Relaxed structures from a DFT study of these cases:
- an O vacancy with added 2 H near the interface of amorphous SiO2 on amorphous InGaZnO4 (model 2)
- an O vacancy near the interface of amorphous SiO2 on amorphous InGaZnO4 (model 2)

They can include metastable forms and reference structures, such as a clean host or a free molecule. Learned potentials proposed many of the starting structures, and made any amorphous part.

A periodic cell (Ga20H2In20O149Si35Zn20, charge +2), relaxed in r2SCAN:
246
Lattice="11 0 0 0 11 0 0 0 26.7144" pbc="T T T"
O 4.672 3.112 0.017
O 1.197 6.979 0.075
In 0.099 9.044 0.054
O 6.854 1.328 0.21
O 3.472 9.068 0.197
Zn 8.884 1.227 0.255
O 9.275 10.348 0.453
Zn 10.644 3.387 0.576
O 7.182 3.805 0.605
O 6.7 6.768 0.702
Zn 5.824 0.01 1.044
O 6.725 9.32 0.958
Ga 2.507 10.557 1.196
Zn 2.74 7.623 1.348
H 9.854 8.117 1.484
Zn 2.272 2.645 1.668
Zn 0.112 6.095 1.666
O 4.001 6.249 1.711
O 9.435 2.354 1.768
O 1.347 9.209 1.818
O 4.181 0.015 1.896
O 0.857 4.154 1.916
O 9.209 5.585 1.906
O 1.571 0.93 2.153
In 8.465 9.222 2.329
Zn 10.646 0.948 2.639
In 5.78 6.688 2.59
In 7.897 3.438 2.698
O 1.461 6.817 2.885
O 3.332 3.385 3.009
In 2.946 5.373 3.33
O 9.299 10.766 3.304
O 6.496 2.113 3.433
O 7.505 7.692 3.434
O 6.877 5.145 3.595
Ga 4.579 10.223 3.585
Ga 8.694 6.095 3.719
Ga 1.501 8.551 3.677
O 3.466 8.75 3.65
O 6.452 10.302 3.731
In 0.233 3.765 3.899
Zn 4.677 2.47 3.982
O 9.244 4.167 4.29
Zn 1.921 0.871 4.364
O 0.231 1.804 4.355
O 4.539 6.355 4.417
O 3.88 0.655 4.52
Ga 7.084 0.842 4.635
O 10.069 6.916 4.555
O 0.932 10.067 4.622
O 1.647 4.767 5.122
Zn 6.941 8.701 5.148
Zn 9.955 10.942 5.159
Ga 5.819 5.192 5.298
O 8.612 1.379 5.53
O 4.573 3.754 5.527
O 1.782 7.813 5.516
Ga 3.709 7.802 5.452
O 5.042 9.119 5.839
O 8.414 9.627 6.034
O 6.661 6.787 6.125
Ga 2.819 3.691 6.189
In 0.21 6.426 6.21
O 6.162 1.025 6.316
O 2.43 1.854 6.316
O 7.094 4.247 6.347
In 9.098 3.288 6.36
Ga 1.089 9.54 6.476
In 4.242 0.186 6.578
O 10.975 0.037 6.889
O 3.955 6.773 7.012
O 9.556 5.312 7.108
Zn 7.931 0.47 7.349
Zn 6.218 2.791 7.335
O 10.954 3.103 7.346
Ga 7.769 5.837 7.304
O 2.706 9.891 7.258
Ga 0.891 1.534 7.398
Zn 5.569 7.793 7.47
O 10.889 8.377 7.452
Ga 9.063 8.881 7.581
O 2.857 4.189 7.93
O 8.103 2.333 8.089
O 1.065 6.129 8.202
O 8.223 7.434 8.324
Ga 2.98 6.046 8.378
O 4.398 0.668 8.621
Zn 0.063 4.499 8.739
O 8.382 10.168 8.754
Zn 3.336 2.55 8.892
O 5.413 3.103 9.023
O 7.196 5.27 9.025
O 5.438 8.832 8.987
O 1.662 1.474 9.064
In 3.537 9.745 9.201
Ga 0.659 7.857 9.256
O 2.571 7.779 9.542
Ga 8.603 2.724 9.819
O 4.215 5.843 9.785
Ga 8.712 6.194 9.809
Ga 5.665 4.698 9.918
O 0.498 9.614 10.03
O 9.964 1.522 10.111
O 9.486 4.404 10.142
Zn 9.806 10.585 10.055
O 10.312 7.103 10.23
In 6.978 8.94 10.346
In 5.266 1.381 10.47
Ga 0.688 1.993 10.513
O 1.022 3.832 10.781
O 3.673 2.668 10.85
O 7.354 2.162 11.088
Ga 3.706 7.095 11.15
O 3.473 10.615 11.078
O 7.863 7.119 11.17
O 6.073 10.646 11.303
O 8.697 9.737 11.514
Ga 2.703 3.928 11.662
O 5.917 4.757 11.738
O 5.316 7.905 11.841
In 1.551 10.126 11.755
Zn 10.561 4.67 11.925
O 0.891 1.115 12.094
O 2.991 5.688 12.223
In 9.642 7.952 12.258
O 2.705 8.27 12.278
In 7.594 0.39 12.469
Zn 6.926 3.401 12.669
O 10.774 6.307 12.833
In 6.684 6.418 12.786
In 4.369 9.656 12.782
Zn 1.456 7.053 13.179
O 0.298 9.062 13.295
O 2.536 3.432 13.422
O 6.155 1.852 13.462
O 8.071 4.75 13.526
O 10.321 3.472 13.595
O 8.993 0.715 13.834
O 8.155 7.585 13.83
O 2.434 10.486 13.803
In 0.915 2.099 13.902
O 5.628 10.486 14.164
In 3.444 5.069 14.269
O 5.253 6.228 14.394
Si 1.129 9.85 14.491
Si 9.159 4.104 14.574
Si 5.6 1.002 14.744
O 0.162 0.069 14.994
O 2.153 6.503 15.069
Si 9.519 10.976 15.14
O 4.135 1.522 15.212
O 8.963 9.488 15.334
O 8.283 3.021 15.406
Si 8.155 8.103 15.366
O 4.008 8.236 15.619
O 1.62 2.457 15.739
Si 5.28 7.232 15.706
O 9.834 5.009 15.758
O 6.585 8.14 15.795
O 1.418 8.909 15.761
O 6.586 1.155 16.03
Si 3.147 2.391 16.134
O 3.859 3.965 16.144
Si 2.504 7.758 16.056
O 9.181 0.785 16.485
Si 7.977 1.854 16.476
O 8.848 7.227 16.513
O 5.067 6.205 16.943
Si 9.373 5.823 17.088
Si 4.629 4.726 17.416
O 2.524 7.484 17.633
O 3.161 1.916 17.667
O 5.896 3.87 17.843
O 8.209 5.059 17.919
O 7.97 2.411 17.987
O 10.535 6.145 18.169
O 0.743 0.733 18.423
Si 7.376 3.808 18.502
O 3.607 4.8 18.639
Si 2.016 1.727 18.785
Si 2.558 7.877 19.201
O 1.379 3.136 19.262
O 9.866 9.732 19.287
O 2.964 9.416 19.464
Si 10.851 0.015 19.583
Si 10.837 6.504 19.725
O 1.119 7.477 19.8
O 2.892 1.045 19.973
O 3.641 7.005 20.01
O 7.322 3.786 20.113
Si 3.763 5.411 20.138
O 9.904 1.09 20.374
O 0.088 5.094 20.514
O 9.678 7.38 20.469
Si 2.554 10.569 20.531
Si 1.233 3.949 20.649
Si 9.287 8.944 20.625
O 5.209 5.158 20.741
O 0.956 10.493 20.668
O 2.618 4.708 21.028
O 7.695 8.999 21.013
Si 6.46 4.377 21.344
Si 9.383 0.543 21.813
O 0.978 2.828 21.799
O 9.816 9.932 21.868
O 7.763 0.487 21.964
O 3.215 10.431 21.976
O 7.345 5.431 22.165
O 5.884 3.208 22.306
Si 7.255 9.954 22.274
O 5.67 9.808 22.431
O 10.025 1.474 22.969
Si 4.389 10.558 23.047
Si 0.453 2.212 23.177
O 4.84 1.06 23.429
O 9.572 4.869 23.41
O 8.822 7.294 23.375
Si 8.222 5.785 23.453
Si 5.285 2.585 23.643
O 7.893 9.649 23.761
O 1.355 1.15 24.045
O 3.926 3.33 24.214
O 0.478 3.42 24.256
O 0.86 5.974 24.378
Si 8.892 8.54 24.383
O 3.838 9.866 24.402
Si 10.734 4.813 24.497
O 6.403 2.753 24.828
O 7.433 5.557 24.823
O 10.354 8.96 24.877
O 3.073 7.341 24.959
Si 3.94 8.639 25.424
Si 1.974 6.292 25.5
O 5.514 8.239 25.488
Si 1.15 1.216 25.657
Si 3.411 3.464 25.73
O 8.158 8.125 25.831
O 10.159 4.821 26.045
O 2.696 4.892 25.978
O 10.716 1.737 26.209
O 2.31 2.315 26.266
O 1.474 10.766 26.314
Si 6.262 2.788 26.441
Si 6.697 8.132 26.548
H 8.73 9.886 26.511
In 8.231 5.524 26.684

A periodic cell (Ga20H2In20O149Si35Zn20, charge +2), relaxed in r2SCAN:
246
Lattice="11 0 0 0 11 0 0 0 26.7144" pbc="T T T"
In 0.121 9.202 0.004
Zn 8.955 1.068 0.222
O 6.894 1.363 0.184
O 3.577 9.082 0.18
Zn 10.716 3.381 0.509
O 7.171 3.858 0.577
O 6.749 6.794 0.736
Zn 5.78 0.013 0.839
O 6.785 9.389 0.894
O 9.687 10.453 1.015
Ga 2.564 10.572 1.148
Zn 2.65 7.598 1.23
O 9.419 2.395 1.69
Zn 2.244 2.614 1.715
O 3.927 6.26 1.685
O 4.225 0.087 1.835
H 9.775 8.159 1.752
O 1.442 9.223 1.809
H 9.918 4.982 1.897
O 9.158 5.594 1.924
O 0.829 4.082 1.987
O 1.584 0.883 2.15
In 8.302 9.387 2.424
Zn 10.528 0.783 2.466
In 7.806 3.322 2.643
In 5.704 6.657 2.578
Zn 10.609 7.074 2.586
O 1.458 6.912 2.929
O 3.376 3.359 3.014
In 2.809 5.319 3.22
O 7.467 7.628 3.434
O 6.501 1.998 3.473
Ga 4.608 10.283 3.492
O 6.765 5.061 3.587
O 8.918 10.982 3.551
Ga 1.699 8.655 3.671
O 3.585 8.765 3.682
O 6.427 10.181 3.74
In 0.134 3.638 3.9
Ga 8.453 5.965 3.931
Zn 4.699 2.422 4.033
O 0.134 1.659 4.242
Zn 1.911 0.871 4.318
O 9.136 4.106 4.255
O 4.447 6.271 4.393
O 10.023 6.775 4.449
O 3.871 0.616 4.529
Ga 7.311 0.715 4.564
O 0.934 10.053 4.625
O 1.542 4.728 5.101
Zn 10.057 0.109 5.189
Zn 6.907 8.662 5.168
Ga 5.704 5.145 5.336
Ga 3.74 7.726 5.469
O 1.82 7.804 5.531
O 4.525 3.678 5.593
O 8.654 1.416 5.701
O 5.056 9.02 5.95
O 8.395 9.574 6.018
O 6.655 6.739 6.066
O 2.308 1.86 6.226
Ga 2.744 3.669 6.175
In 0.243 6.39 6.184
O 6.221 0.941 6.261
O 7.032 4.229 6.364
In 4.342 0.059 6.549
In 9.058 3.309 6.451
Ga 1.101 9.522 6.481
O 10.993 0.006 6.931
O 9.51 5.356 6.949
O 4.01 6.647 7.006
Zn 6.183 2.707 7.291
Ga 7.732 5.821 7.298
O 2.716 9.884 7.258
Zn 7.929 0.467 7.379
Ga 0.879 1.528 7.416
O 10.924 3.1 7.426
O 10.884 8.339 7.415
Zn 5.578 7.739 7.507
Ga 9.054 8.861 7.558
O 2.769 4.149 7.936
O 8.054 2.34 8.152
O 1.062 6.114 8.196
O 8.207 7.412 8.309
Ga 2.982 6.012 8.38
O 4.429 0.645 8.585
Zn 0.243 4.427 8.842
O 8.389 10.141 8.755
Zn 3.359 2.521 8.871
O 5.394 3.089 8.992
O 7.209 5.249 9.027
O 5.428 8.783 9.021
O 1.686 1.453 9.063
Ga 0.665 7.845 9.235
In 3.539 9.738 9.195
O 2.582 7.753 9.517
Ga 8.62 2.723 9.849
O 4.21 5.8 9.789
Ga 8.726 6.178 9.801
Ga 5.676 4.668 9.908
O 0.514 9.606 10.005
Zn 9.814 10.57 10.048
O 9.981 1.51 10.117
O 9.507 4.402 10.155
O 10.312 7.111 10.213
In 6.994 8.931 10.343
In 5.289 1.369 10.446
Ga 0.711 1.96 10.516
O 3.681 2.639 10.841
O 1.042 3.816 10.759
O 7.361 2.151 11.104
Ga 3.72 7.079 11.141
O 3.479 10.603 11.068
O 7.872 7.106 11.16
O 6.079 10.635 11.295
O 8.706 9.731 11.514
Ga 2.734 3.915 11.651
O 5.927 4.739 11.728
In 1.558 10.105 11.742
O 5.322 7.888 11.847
Zn 10.554 4.654 11.931
O 0.909 1.098 12.098
O 3.001 5.675 12.219
In 9.65 7.941 12.249
O 2.71 8.255 12.258
In 7.588 0.375 12.48
Zn 6.933 3.391 12.678
O 10.79 6.299 12.816
In 6.692 6.404 12.775
In 4.376 9.645 12.775
Zn 1.47 7.038 13.172
O 0.305 9.055 13.28
O 2.543 3.42 13.409
O 6.153 1.852 13.473
O 8.088 4.742 13.518
O 10.336 3.464 13.596
O 9.002 0.718 13.825
O 8.165 7.575 13.816
O 2.447 10.468 13.792
In 0.928 2.088 13.903
O 5.643 10.482 14.152
In 3.448 5.054 14.27
O 5.261 6.21 14.382
Si 1.136 9.841 14.478
Si 9.172 4.098 14.573
Si 5.606 0.993 14.75
O 0.173 0.063 14.979
O 2.161 6.493 15.068
Si 9.528 10.975 15.129
O 4.141 1.502 15.229
Si 8.16 8.101 15.349
O 8.968 9.487 15.313
O 8.294 3.016 15.403
O 4.015 8.23 15.589
O 1.632 2.454 15.738
Si 5.287 7.226 15.685
O 1.42 8.899 15.746
O 9.846 5.01 15.751
O 6.589 8.139 15.77
O 6.6 1.143 16.03
Si 2.514 7.757 16.045
Si 3.156 2.382 16.145
O 3.869 3.956 16.141
O 9.195 0.781 16.477
Si 7.989 1.848 16.474
O 8.85 7.228 16.498
O 5.077 6.205 16.926
Si 9.381 5.829 17.079
Si 4.641 4.729 17.408
O 2.547 7.513 17.625
O 3.163 1.914 17.679
O 5.905 3.868 17.833
O 8.216 5.058 17.899
O 7.98 2.409 17.982
O 10.533 6.166 18.164
O 0.736 0.756 18.437
Si 7.386 3.81 18.491
O 3.616 4.823 18.626
Si 2.014 1.744 18.798
Si 2.562 7.913 19.194
O 1.39 3.166 19.251
O 9.852 9.756 19.304
O 2.971 9.448 19.472
Si 10.844 0.034 19.596
Si 10.841 6.538 19.716
O 1.113 7.525 19.773
O 2.878 1.068 19.998
O 3.634 7.033 20.005
O 7.336 3.8 20.1
Si 3.78 5.441 20.122
O 9.906 1.108 20.397
O 0.116 5.135 20.505
O 9.681 7.402 20.472
Si 1.253 3.983 20.638
Si 9.286 8.964 20.646
Si 2.544 10.588 20.551
O 5.242 5.217 20.693
O 0.947 10.499 20.672
O 2.648 4.725 21.018
O 7.696 9.022 21.03
Si 6.495 4.452 21.315
Si 9.402 0.56 21.843
O 0.982 2.867 21.784
O 9.816 9.944 21.896
O 7.785 0.51 22.009
O 3.178 10.446 22.009
O 7.41 5.535 22.067
O 5.909 3.322 22.313
Si 7.244 9.982 22.284
O 5.651 9.893 22.36
O 10.062 1.492 22.986
Si 4.393 10.63 23.029
Si 0.478 2.256 23.169
O 4.811 1.154 23.356
O 9.588 4.915 23.375
Si 8.256 5.858 23.387
O 8.9 7.355 23.397
Si 5.278 2.666 23.62
O 7.8 9.633 23.792
O 1.425 1.216 24.014
O 3.934 3.421 24.21
O 0.489 3.466 24.245
O 0.866 6.025 24.325
Si 8.89 8.608 24.413
O 3.953 9.944 24.427
Si 10.745 4.863 24.472
O 7.393 5.585 24.707
O 6.406 2.774 24.802
O 3.165 7.392 24.849
O 10.299 9.198 24.866
Si 1.992 6.42 25.417
Si 4.027 8.665 25.395
O 5.599 8.242 25.474
Si 1.216 1.269 25.624
Si 3.414 3.569 25.727
O 8.244 8.036 25.856
O 10.135 4.831 26.012
O 2.694 5.005 25.952
O 10.752 1.722 26.162
O 2.313 2.41 26.259
O 1.59 10.821 26.258
Si 6.274 2.818 26.41
Si 6.774 8.146 26.546
In 8.207 5.544 26.551
O 1.23 7.237 26.609
O 4.687 3.172 26.708

A periodic cell (Ga20H2In20O149Si35Zn20, charge +4), relaxed in r2SCAN:
246
Lattice="11 0 0 0 11 0 0 0 26.7144" pbc="T T T"
O 4.762 3.265 0.03
O 6.931 1.51 0.196
O 3.354 9.074 0.195
Zn 8.92 1.125 0.251
Zn 10.553 3.365 0.533
O 7.306 4.015 0.561
O 9.248 10.2 0.552
O 6.764 6.941 0.74
Zn 5.719 0.271 0.884
O 6.586 9.511 0.876
Zn 0.406 6.066 1.331
Zn 3.001 7.653 1.448
O 9.558 6.659 1.487
Ga 2.535 10.488 1.478
Zn 2.232 2.593 1.67
O 4.144 6.177 1.697
O 9.342 2.346 1.777
O 0.83 4.143 1.799
O 4.217 0.239 1.905
O 0.573 9.204 1.916
O 1.519 0.895 2.311
H 10.857 9.779 2.304
In 8.059 9.566 2.425
In 5.896 6.638 2.605
In 7.794 3.512 2.656
O 1.628 6.795 2.728
Zn 10.559 1.152 2.768
O 3.013 9.185 2.916
O 3.164 3.342 3.115
O 9.623 10.537 3.246
In 3.049 5.366 3.313
Ga 9.239 6.626 3.338
O 6.471 2.128 3.444
O 7.642 7.713 3.438
O 6.508 4.917 3.505
O 9.316 4.756 3.553
Ga 4.519 10.194 3.595
Ga 1.209 8.393 3.728
O 6.516 10.385 3.667
In 0.226 3.982 3.824
Zn 4.641 2.473 3.907
Zn 1.836 0.921 4.377
O 0.157 2.059 4.439
O 4.508 6.388 4.45
O 10.542 7.395 4.389
O 3.854 0.678 4.524
Ga 7.015 0.897 4.673
O 0.938 10.067 4.69
O 1.654 4.84 5.159
Ga 5.824 5.106 5.247
O 4.9 9.097 5.197
Zn 9.937 10.76 5.186
Zn 6.865 8.559 5.262
O 8.652 1.302 5.412
O 1.956 7.81 5.476
O 4.565 3.711 5.585
Ga 3.799 7.69 5.651
O 6.639 6.699 6.106
O 8.381 9.56 6.058
Ga 2.8 3.717 6.212
O 7.215 4.113 6.232
In 0.356 6.452 6.195
O 6.17 0.958 6.358
O 2.394 1.87 6.355
In 9.226 3.057 6.4
O 9.666 5.171 6.385
Ga 1.199 9.589 6.499
In 4.131 0.393 6.59
O -0.001 0.036 6.928
Ga 7.98 5.733 6.986
O 4.04 6.72 7.167
O 2.861 9.838 7.233
Zn 6.278 2.784 7.321
Zn 7.828 0.296 7.409
O 0.037 8.387 7.419
Ga 0.893 1.512 7.502
O 10.946 3.068 7.558
Ga 9.185 8.821 7.553
O 2.816 4.177 7.982
O 8.695 7.132 8.033
O 8.119 2.187 8.078
Zn 5.748 7.026 8.074
O 1.038 6.104 8.24
Ga 2.945 6.031 8.47
O 4.46 0.658 8.644
O 6.998 5.54 8.794
O 8.425 9.996 8.771
Zn 3.374 2.548 8.928
Zn 0.267 4.423 8.928
O 5.605 8.733 8.882
O 5.474 3.099 9.002
O 1.732 1.438 9.123
In 3.723 9.662 9.18
Ga 0.683 7.869 9.289
O 2.593 7.75 9.56
Ga 8.741 6.199 9.717
Ga 8.631 2.642 9.81
O 4.298 5.881 9.787
Ga 5.713 4.674 9.91
O 9.408 4.402 10.011
O 0.493 9.607 10.043
O 9.999 1.467 10.108
Zn 9.783 10.535 10.121
O 10.335 7.102 10.249
In 6.956 8.946 10.44
In 5.317 1.404 10.502
Ga 0.711 1.922 10.556
O 0.998 3.797 10.791
O 3.734 2.71 10.853
O 7.385 2.134 11.091
O 7.865 7.091 11.076
O 3.52 10.516 11.058
Ga 3.736 7.067 11.217
O 6.082 10.661 11.305
O 8.68 9.718 11.57
Ga 2.701 3.89 11.705
O 6.038 4.738 11.691
In 1.596 10.085 11.741
O 5.352 7.912 11.853
Zn 10.546 4.642 11.983
O 0.947 1.078 12.127
O 3.036 5.638 12.23
In 9.675 7.931 12.243
O 2.731 8.221 12.325
In 7.545 0.338 12.58
Zn 7.008 3.382 12.683
O 10.803 6.29 12.831
In 6.736 6.394 12.776
In 4.359 9.629 12.858
Zn 1.461 7.043 13.26
O 0.331 9.042 13.282
O 2.525 3.406 13.447
O 6.135 1.894 13.475
O 8.147 4.748 13.499
O 10.354 3.446 13.607
O 9.033 0.741 13.822
O 8.187 7.576 13.788
O 2.467 10.463 13.799
In 0.925 2.057 13.951
O 5.708 10.521 14.129
In 3.455 5.034 14.312
O 5.276 6.195 14.356
Si 1.152 9.832 14.486
Si 9.199 4.097 14.592
Si 5.614 1.028 14.768
O 0.185 0.054 14.981
O 2.18 6.483 15.108
Si 9.537 10.984 15.133
O 4.136 1.478 15.25
Si 8.186 8.095 15.334
O 8.959 9.5 15.28
O 8.295 3.024 15.396
O 4.04 8.224 15.557
Si 5.306 7.205 15.669
O 6.614 8.11 15.745
O 1.443 8.89 15.748
O 1.64 2.437 15.773
O 9.877 5 15.765
O 6.612 1.17 16.037
Si 2.548 7.763 16.072
Si 3.164 2.369 16.18
O 3.887 3.937 16.156
O 9.204 0.791 16.477
Si 8.004 1.868 16.489
O 8.907 7.234 16.469
O 5.073 6.19 16.905
Si 9.401 5.832 17.088
Si 4.642 4.724 17.431
O 3.179 1.934 17.719
O 2.604 7.561 17.651
O 5.905 3.875 17.875
O 8.203 5.086 17.879
O 8.003 2.438 17.989
O 10.543 6.143 18.186
O 0.761 0.754 18.434
Si 7.4 3.835 18.506
O 3.6 4.838 18.632
Si 2.021 1.751 18.829
Si 2.576 7.923 19.234
O 1.373 3.154 19.308
O 9.854 9.772 19.276
O 3 9.448 19.548
Si 10.855 0.037 19.585
Si 10.847 6.536 19.736
O 1.111 7.535 19.77
O 2.882 1.076 20.028
O 3.624 7.022 20.05
O 7.379 3.833 20.118
Si 3.778 5.431 20.14
O 9.931 1.125 20.386
O 9.667 7.411 20.457
O 0.134 5.147 20.554
Si 9.261 8.974 20.6
Si 2.539 10.604 20.589
Si 1.257 3.976 20.693
O 5.254 5.208 20.679
O 0.94 10.497 20.679
O 7.659 9.056 20.954
O 2.667 4.699 21.052
Si 6.487 4.434 21.323
Si 9.391 0.565 21.81
O 7.765 0.554 21.918
O 0.995 2.874 21.871
O 9.779 9.943 21.866
O 3.133 10.528 22.075
O 7.356 5.486 22.169
Si 7.194 10.037 22.183
O 5.872 3.284 22.283
O 5.604 9.927 22.335
O 10.064 1.439 22.998
Si 4.377 10.669 23.061
Si 0.471 2.206 23.224
O 9.577 4.928 23.435
Si 8.236 5.861 23.442
O 8.84 7.371 23.358
O 4.877 1.151 23.462
Si 5.305 2.684 23.64
O 7.774 9.709 23.692
O 1.393 1.17 24.129
O 3.943 3.406 24.244
O 0.433 3.402 24.325
O 0.898 5.979 24.325
Si 8.826 8.663 24.301
Si 10.757 4.837 24.494
O 3.887 10.008 24.467
O 6.451 2.907 24.797
O 7.457 5.686 24.83
O 3.083 7.45 24.808
O 10.282 9.157 24.765
Si 2.034 6.381 25.393
Si 3.903 8.722 25.41
O 5.453 8.258 25.507
Si 1.226 1.25 25.738
Si 3.466 3.568 25.765
O 8.118 8.28 25.79
O 2.74 5.008 25.977
O 10.22 4.888 26.068
O 10.751 1.684 26.289
O 2.362 2.398 26.328
Si 6.363 2.988 26.405
Si 6.658 8.262 26.531
In 0.216 9.13 26.527
O 1.557 10.826 26.475
In 8.353 5.802 26.632
O 1.279 7.167 26.646
H 8.731 9.713 26.595

A periodic cell (Ga20H2In20O149Si35Zn20, charge +2), relaxed in r2SCAN:
246
Lattice="11 0 0 0 11 0 0 0 26.7144" pbc="T T T"
In 0.129 8.928 0.034
O 6.84 1.212 0.095
O 3.53 9.106 0.115
Zn 8.908 1.06 0.229
O 7.142 3.716 0.546
Zn 10.604 3.36 0.575
O 6.78 6.751 0.705
O 9.217 10.161 0.655
Zn 5.622 10.922 0.702
O 6.559 9.265 0.983
H 10.172 7.674 1.153
Ga 2.452 10.632 1.171
Zn 2.806 7.654 1.276
Zn 0.093 6.214 1.624
O 9.379 2.277 1.692
Zn 2.175 2.734 1.718
O 4.068 6.301 1.697
O 4.154 0.069 1.824
O 1.41 9.232 1.799
O 0.795 4.241 1.89
O 9.113 5.371 1.918
O 1.543 0.987 2.148
In 8.125 9.498 2.49
In 7.867 3.399 2.623
In 5.824 6.719 2.591
Zn 10.623 1.097 2.739
O 1.547 6.882 2.837
O 3.399 3.467 2.919
In 2.984 5.429 3.315
O 7.607 7.684 3.444
O 9.326 10.827 3.375
O 6.502 2.102 3.47
Ga 4.591 10.315 3.495
O 6.836 5.144 3.599
Ga 1.608 8.617 3.634
Ga 8.654 5.98 3.683
O 3.549 8.813 3.681
O 6.474 10.311 3.772
Zn 4.674 2.513 3.937
In 0.126 4.079 3.913
O 0.307 2.064 4.32
O 9.085 3.982 4.301
Zn 1.902 0.978 4.371
O 10.326 6.325 4.354
O 4.569 6.397 4.429
O 3.9 0.696 4.497
O 0.986 10.115 4.606
Ga 7.102 0.888 4.703
O 1.718 4.824 5.156
Zn 6.942 8.636 5.236
Zn 9.943 10.827 5.215
Ga 5.823 5.192 5.305
O 4.584 3.755 5.517
O 1.81 7.846 5.492
Ga 3.753 7.834 5.467
O 8.639 1.289 5.652
O 5.1 9.114 5.923
O 8.566 9.416 5.937
Ga 2.836 3.698 6.186
In 0.307 6.401 6.227
O 6.677 6.775 6.156
O 2.455 1.854 6.328
O 6.177 1.035 6.362
In 9.123 3.276 6.356
O 7.093 4.252 6.375
Ga 1.14 9.544 6.455
In 4.255 0.197 6.564
O 0.019 0.026 6.89
O 3.962 6.778 7.022
O 9.584 5.335 7.066
Ga 7.795 5.819 7.323
O 2.748 9.884 7.254
Zn 7.961 0.538 7.442
Ga 0.909 1.539 7.402
Zn 6.222 2.814 7.364
O 10.961 3.101 7.392
O 10.946 8.354 7.44
Zn 5.575 7.771 7.521
Ga 9.11 8.846 7.582
O 2.89 4.177 7.939
O 8.118 2.39 8.123
O 1.104 6.117 8.238
O 8.25 7.423 8.348
Ga 3.017 6.029 8.393
O 4.42 0.671 8.624
O 8.434 10.171 8.705
Zn 0.126 4.48 8.784
Zn 3.356 2.536 8.897
O 5.461 8.821 9.032
O 1.679 1.463 9.07
O 5.431 3.101 9.059
O 7.233 5.261 9.054
In 3.564 9.755 9.203
Ga 0.701 7.861 9.263
O 2.609 7.788 9.557
Ga 8.633 2.754 9.848
O 4.258 5.852 9.793
Ga 8.75 6.202 9.824
Ga 5.699 4.697 9.945
O 0.536 9.626 10.023
Zn 9.838 10.583 10.038
O 9.979 1.525 10.126
O 9.525 4.422 10.166
O 10.344 7.128 10.239
In 6.979 8.919 10.401
In 5.273 1.374 10.49
Ga 0.711 1.989 10.519
O 1.046 3.834 10.776
O 3.673 2.653 10.862
O 7.382 2.178 11.104
O 3.512 10.621 11.087
Ga 3.74 7.109 11.154
O 7.898 7.111 11.194
O 6.107 10.657 11.325
O 8.723 9.741 11.495
Ga 2.727 3.936 11.662
O 5.928 4.759 11.768
In 1.584 10.135 11.755
Zn 10.591 4.676 11.943
O 5.353 7.912 11.861
O 0.917 1.119 12.101
O 3.018 5.698 12.219
In 9.678 7.962 12.265
O 2.74 8.28 12.289
In 7.646 0.413 12.458
Zn 6.947 3.404 12.691
O 10.809 6.316 12.84
In 6.721 6.416 12.808
In 4.394 9.664 12.806
Zn 1.492 7.054 13.18
O 0.324 9.081 13.291
O 2.558 3.446 13.423
O 6.192 1.844 13.471
O 8.105 4.756 13.527
O 10.352 3.472 13.598
O 9.035 0.726 13.834
O 8.19 7.601 13.836
O 2.461 10.499 13.806
In 0.95 2.102 13.91
O 5.649 10.482 14.193
In 3.483 5.075 14.267
O 5.288 6.234 14.406
Si 1.156 9.859 14.492
Si 9.192 4.108 14.577
Si 5.633 1.001 14.757
O 0.195 0.078 15.005
O 2.188 6.507 15.062
Si 9.551 10.992 15.147
O 4.168 1.535 15.211
O 8.989 9.508 15.34
O 8.308 3.031 15.408
Si 8.19 8.118 15.372
O 4.04 8.244 15.617
O 1.658 2.471 15.743
Si 5.314 7.242 15.715
O 9.871 5.017 15.751
O 6.621 8.146 15.805
O 1.446 8.909 15.754
O 6.617 1.164 16.043
Si 3.186 2.405 16.136
O 3.9 3.978 16.142
Si 2.535 7.762 16.05
O 9.214 0.805 16.49
Si 8.006 1.869 16.486
O 8.899 7.244 16.51
O 5.101 6.219 16.952
Si 9.412 5.834 17.081
Si 4.66 4.739 17.421
O 2.552 7.481 17.624
O 3.206 1.933 17.668
O 5.925 3.885 17.858
O 8.235 5.08 17.898
O 8.002 2.433 17.993
O 10.577 6.139 18.16
O 0.783 0.742 18.384
Si 7.412 3.835 18.504
O 3.627 4.816 18.633
Si 2.048 1.738 18.773
Si 2.582 7.887 19.189
O 9.896 9.729 19.23
O 1.409 3.144 19.251
O 2.987 9.428 19.435
Si 10.873 0.019 19.528
Si 10.872 6.508 19.715
O 1.142 7.495 19.786
O 2.912 1.05 19.966
O 3.656 7.019 20.011
O 7.381 3.839 20.115
Si 3.792 5.425 20.133
O 9.92 1.099 20.3
O 9.705 7.383 20.445
O 0.131 5.105 20.51
Si 2.561 10.572 20.507
Si 1.269 3.952 20.643
Si 9.311 8.949 20.571
O 0.963 10.496 20.625
O 5.253 5.201 20.706
O 7.716 8.992 20.933
O 2.66 4.703 21.025
Si 6.497 4.426 21.334
Si 9.374 0.561 21.734
O 7.752 0.495 21.845
O 0.998 2.83 21.785
O 9.815 9.952 21.811
O 3.195 10.416 21.962
O 7.359 5.481 22.177
Si 7.254 9.962 22.174
O 5.893 3.245 22.26
O 5.667 9.787 22.292
O 9.995 1.497 22.895
Si 4.423 10.544 22.968
Si 0.431 2.205 23.143
O 4.907 1.039 23.318
O 9.588 4.931 23.41
O 8.837 7.359 23.398
Si 8.243 5.848 23.46
Si 5.299 2.571 23.573
O 7.861 9.702 23.681
O 1.306 1.121 24.008
O 3.914 3.249 24.154
O 0.44 3.398 24.235
O 0.919 5.937 24.348
Si 8.873 8.642 24.366
O 3.937 9.871 24.355
Si 10.755 4.818 24.489
O 6.418 2.74 24.756
O 7.448 5.623 24.828
O 3.143 7.329 24.835
O 10.315 9.112 24.874
Si 2.08 6.263 25.424
O 5.541 8.166 25.447
Si 3.983 8.621 25.354
Si 1.104 1.191 25.621
Si 3.406 3.386 25.676
O 8.138 8.269 25.827
O 2.797 4.865 25.911
O 10.186 4.824 26.038
O 10.658 1.689 26.171
O 2.246 2.31 26.22
O 1.448 10.749 26.288
Si 6.258 2.692 26.364
Si 6.693 8.098 26.538
O 4.661 2.962 26.657
In 8.231 5.432 26.678
O 1.365 6.98 26.709
H 8.74 9.637 26.69
